Relaxed structures: Fm-3m CsF(110) on P-3m1 ZrSe2(0001)

5 cells of CsF(110) on 10 of ZrSe2(0001), with [1-1-1] along [5-4-10]; the film is strained by +4.6% and −4.7% in the plane and +0.6% along its normal. The learned potential PET-MAD placed the film on the substrate, for up to three pairs of terminations. DFT then relaxed up to 6 Å on each side of the interface, with the rest of the substrate held and the rest of the film rigid, and the same atoms of each slab alone.

The interface (45 Cs, 45 F, 80 Se and 40 Zr atoms), relaxed in r2SCAN+rVV10:
210
Lattice="-1.898 9.862 0 -11.3877 -6.5747 0 0 0 56" pbc="T T F"
Se -11.386 -2.192 6.964
Se -7.59 -2.192 6.964
Se -9.488 1.095 6.964
Se -5.692 1.095 6.964
Se -1.897 1.095 6.964
Se -11.386 4.383 6.964
Se -7.59 4.383 6.964
Se -3.795 4.383 6.964
Se -5.692 7.67 6.964
Se -1.897 7.67 6.964
Zr -9.495 -3.296 8.527
Zr -11.393 -0.009 8.527
Zr -7.597 -0.009 8.527
Zr -3.801 -0.009 8.527
Zr -9.495 3.279 8.527
Zr -5.699 3.279 8.527
Zr -1.903 3.279 8.527
Zr -7.597 6.566 8.527
Zr -3.801 6.566 8.527
Zr -1.903 9.853 8.527
Se -11.389 -4.382 10.084
Se -7.593 -4.382 10.084
Se -9.491 -1.094 10.084
Se -5.695 -1.095 10.084
Se -1.899 -1.095 10.084
Se -11.389 2.193 10.084
Se -7.593 2.193 10.084
Se -3.797 2.193 10.084
Se -5.695 5.48 10.084
Se -1.899 5.48 10.084
Se -9.49 -5.479 13.103
Se -11.388 -2.192 13.103
Se -7.592 -2.192 13.103
Se -3.796 -2.192 13.103
Se -9.49 1.096 13.103
Se -5.694 1.096 13.103
Se -1.898 1.096 13.103
Se -7.592 4.383 13.103
Se -3.796 4.383 13.103
Se -1.898 7.671 13.103
Zr -9.49 -3.287 14.67
Zr -5.694 -3.287 14.67
Zr -11.388 0 14.67
Zr -7.592 0 14.67
Zr -3.796 0 14.67
Zr 0 0 14.67
Zr -9.49 3.287 14.67
Zr -5.694 3.287 14.67
Zr -1.898 3.287 14.67
Zr -3.796 6.575 14.67
Se -11.388 -4.383 16.238
Se -7.592 -4.383 16.238
Se -9.49 -1.096 16.238
Se -5.694 -1.096 16.238
Se -1.898 -1.096 16.238
Se -11.388 2.192 16.238
Se -7.592 2.192 16.238
Se -3.796 2.192 16.238
Se -5.694 5.479 16.238
Se -1.898 5.479 16.238
Se -9.49 -5.479 19.295
Se -11.388 -2.192 19.295
Se -7.592 -2.192 19.295
Se -3.796 -2.192 19.295
Se -9.49 1.096 19.295
Se -5.694 1.096 19.295
Se -1.898 1.096 19.295
Se -7.592 4.383 19.295
Se -3.796 4.383 19.295
Se -1.898 7.671 19.295
Zr -9.49 -3.287 20.863
Zr -5.694 -3.287 20.863
Zr -11.388 0 20.863
Zr -7.592 0 20.863
Zr -3.796 0 20.863
Zr 0 0 20.863
Zr -9.49 3.287 20.863
Zr -5.694 3.287 20.863
Zr -1.898 3.287 20.863
Zr -3.796 6.575 20.863
Se -11.388 -4.383 22.43
Se -7.592 -4.383 22.43
Se -9.49 -1.096 22.43
Se -5.694 -1.096 22.43
Se -1.898 -1.096 22.43
Se -11.388 2.192 22.43
Se -7.592 2.192 22.43
Se -3.796 2.192 22.43
Se -5.694 5.479 22.43
Se -1.898 5.479 22.43
Se -9.487 -5.472 25.486
Se -11.382 -2.21 25.497
Se -7.59 -2.189 25.492
Se -9.482 1.093 25.476
Se -5.672 1.093 25.505
Se -1.908 1.109 25.507
Se -7.568 4.389 25.488
Se -3.782 4.382 25.515
Se -5.683 7.673 25.514
Se -1.905 7.673 25.486
Zr -11.392 -0.012 27.027
Zr -7.591 0.011 27.045
Zr -0.009 0.014 27.05
Zr -9.474 3.297 27.036
Zr -9.478 -3.299 27.076
Zr -5.704 -3.283 27.055
Zr -3.776 -0.011 27.087
Zr -5.683 3.278 27.063
Zr -1.883 3.298 27.101
Zr -3.773 6.574 27.082
Se -11.363 -4.381 28.642
Se -9.493 -1.091 28.618
Se -5.696 -1.095 28.635
Se -11.377 2.188 28.564
Se -7.588 2.2 28.622
Se -9.48 5.464 28.632
Se -5.692 5.478 28.624
Se -1.873 5.497 28.648
Se -3.783 8.761 28.649
Se -3.797 2.186 28.651
Cs -7.828 0.087 31.827
F -11.075 -3.457 31.901
Cs -1.546 1.096 31.897
Cs -4.013 4.3 31.886
Cs -7.361 6.586 31.885
F -2.026 6.626 31.926
F -3.618 -1.109 32.006
F -5.961 2.148 31.992
F -9.342 4.317 31.963
Cs -11.414 2.224 32.069
Cs -9.048 -4.06 33.802
F -6.915 -1.736 33.814
Cs -11.922 -1.511 33.786
F -9.718 0.83 33.839
F -2.724 2.797 33.925
F -5.708 5.443 33.934
Cs -4.736 0.527 34.049
Cs -7.737 3.237 34.032
F -13.054 3.399 33.998
Cs -3.685 7.679 33.986
Cs -5.371 -3.08 36.088
F -10.449 -2.749 36.1
Cs -8.397 -0.505 36.089
Cs -1.124 1.563 36.099
Cs -11.412 2.122 36.101
Cs -4.179 4.136 36.117
F -9.367 4.499 36.094
F -2.082 6.377 36.09
F -3.247 -0.81 36.16
F -6.315 1.801 36.16
Cs -8.942 -4.085 38.241
F -6.854 -1.784 38.241
Cs -11.979 -1.455 38.241
Cs -4.766 0.517 38.241
F -9.891 0.846 38.241
F -2.679 2.818 38.241
Cs -7.803 3.147 38.241
F -12.928 3.476 38.241
F -5.715 5.448 38.241
Cs -3.628 7.749 38.241
F -10.46 -2.77 40.358
F -3.248 -0.798 40.358
Cs -8.373 -0.469 40.358
Cs -1.16 1.503 40.358
F -6.285 1.832 40.358
Cs -11.409 2.161 40.358
Cs -4.197 4.133 40.358
F -9.322 4.462 40.358
F -2.109 6.434 40.358
Cs -7.234 6.763 40.358
Cs -8.942 -4.085 42.475
F -6.854 -1.784 42.475
Cs -11.979 -1.455 42.475
Cs -4.766 0.517 42.475
F -9.891 0.846 42.475
F -2.679 2.818 42.475
Cs -7.803 3.147 42.475
F -12.928 3.476 42.475
F -5.715 5.448 42.475
Cs -3.628 7.749 42.475
F -10.457 -2.772 44.585
F -3.245 -0.8 44.585
F -6.282 1.83 44.585
F -9.318 4.46 44.585
F -2.106 6.433 44.585
Cs -8.377 -0.467 44.651
Cs -1.165 1.505 44.651
Cs -11.414 2.163 44.651
Cs -4.202 4.135 44.651
Cs -7.239 6.765 44.651
Cs -8.926 -4.078 46.797
Cs -11.963 -1.448 46.797
Cs -4.751 0.524 46.797
Cs -7.788 3.154 46.797
Cs -3.612 7.756 46.797
F -6.85 -1.775 46.936
F -9.886 0.855 46.936
F -2.674 2.827 46.936
F -12.923 3.485 46.936
F -5.711 5.457 46.936
F -10.451 -2.771 48.776
F -3.239 -0.799 48.776
F -6.276 1.831 48.776
F -9.312 4.461 48.776
F -2.1 6.433 48.776
Cs -8.365 -0.458 48.938
Cs -1.152 1.514 48.938
Cs -11.401 2.172 48.938
Cs -4.189 4.144 48.938
Cs -7.226 6.774 48.938

The strained slab of Fm-3m CsF(110) alone (45 Cs and 45 F atoms), relaxed in r2SCAN+rVV10:
90
Lattice="-1.898 9.862 0 -11.3877 -6.5747 0 0 0 30.24" pbc="T T F"
Cs -4.755 -2.498 6.561
Cs -8.378 -0.389 6.649
Cs -11.783 1.749 6.681
Cs -0.934 1.692 6.675
Cs -4.318 3.937 6.658
F -10.364 -2.566 6.771
F -2.897 -0.459 6.803
F -6.29 1.673 6.783
F -9.96 3.753 6.816
F -2.501 6.108 6.848
F -6.685 -1.766 8.511
F -5.787 5.514 8.534
Cs -8.851 -4.104 8.604
Cs -7.905 3.136 8.618
F -9.963 0.725 8.711
F -2.663 2.815 8.697
F -12.98 3.446 8.7
Cs -12.019 -1.517 8.801
Cs -4.694 0.606 8.842
Cs -3.598 7.765 8.859
F -10.434 -2.837 10.892
Cs -8.367 -0.513 10.858
Cs -1.136 1.499 10.908
F -6.311 1.876 10.895
Cs -11.351 2.211 10.868
Cs -4.222 4.166 10.872
F -9.304 4.479 10.9
Cs -7.272 6.72 10.852
F -3.307 -0.868 10.955
F -2.094 6.439 10.955
Cs -8.943 -4.092 13.04
F -6.855 -1.791 13.04
Cs -11.979 -1.462 13.04
Cs -4.767 0.51 13.04
F -9.892 0.839 13.04
F -2.679 2.811 13.04
Cs -7.804 3.14 13.04
F -12.928 3.469 13.04
F -5.716 5.441 13.04
Cs -3.628 7.742 13.04
F -10.461 -2.777 15.157
F -3.249 -0.805 15.157
Cs -8.373 -0.476 15.157
Cs -1.161 1.496 15.157
F -6.286 1.825 15.157
Cs -11.41 2.154 15.157
Cs -4.198 4.126 15.157
F -9.322 4.455 15.157
F -2.11 6.427 15.157
Cs -7.235 6.756 15.157
Cs -8.943 -4.092 17.273
F -6.855 -1.791 17.273
Cs -11.979 -1.462 17.273
Cs -4.767 0.51 17.273
F -9.892 0.839 17.273
F -2.679 2.811 17.273
Cs -7.804 3.14 17.273
F -12.928 3.469 17.273
F -5.716 5.441 17.273
Cs -3.628 7.742 17.273
F -10.458 -2.779 19.383
F -3.246 -0.807 19.383
Cs -8.378 -0.474 19.449
Cs -1.166 1.498 19.449
F -6.282 1.823 19.383
Cs -11.415 2.156 19.449
Cs -4.202 4.128 19.449
F -9.319 4.453 19.383
F -2.107 6.425 19.383
Cs -7.239 6.758 19.449
Cs -8.927 -4.085 21.596
Cs -11.964 -1.456 21.596
Cs -4.752 0.517 21.596
Cs -7.788 3.147 21.596
Cs -3.613 7.749 21.596
F -6.85 -1.782 21.734
F -9.887 0.848 21.734
F -2.675 2.82 21.734
F -12.924 3.477 21.734
F -5.712 5.45 21.734
F -10.452 -2.778 23.575
F -3.24 -0.806 23.575
F -6.276 1.824 23.575
F -9.313 4.454 23.575
F -2.101 6.426 23.575
Cs -8.365 -0.465 23.736
Cs -1.153 1.507 23.736
Cs -11.402 2.164 23.736
Cs -4.19 4.137 23.736
Cs -7.227 6.767 23.736
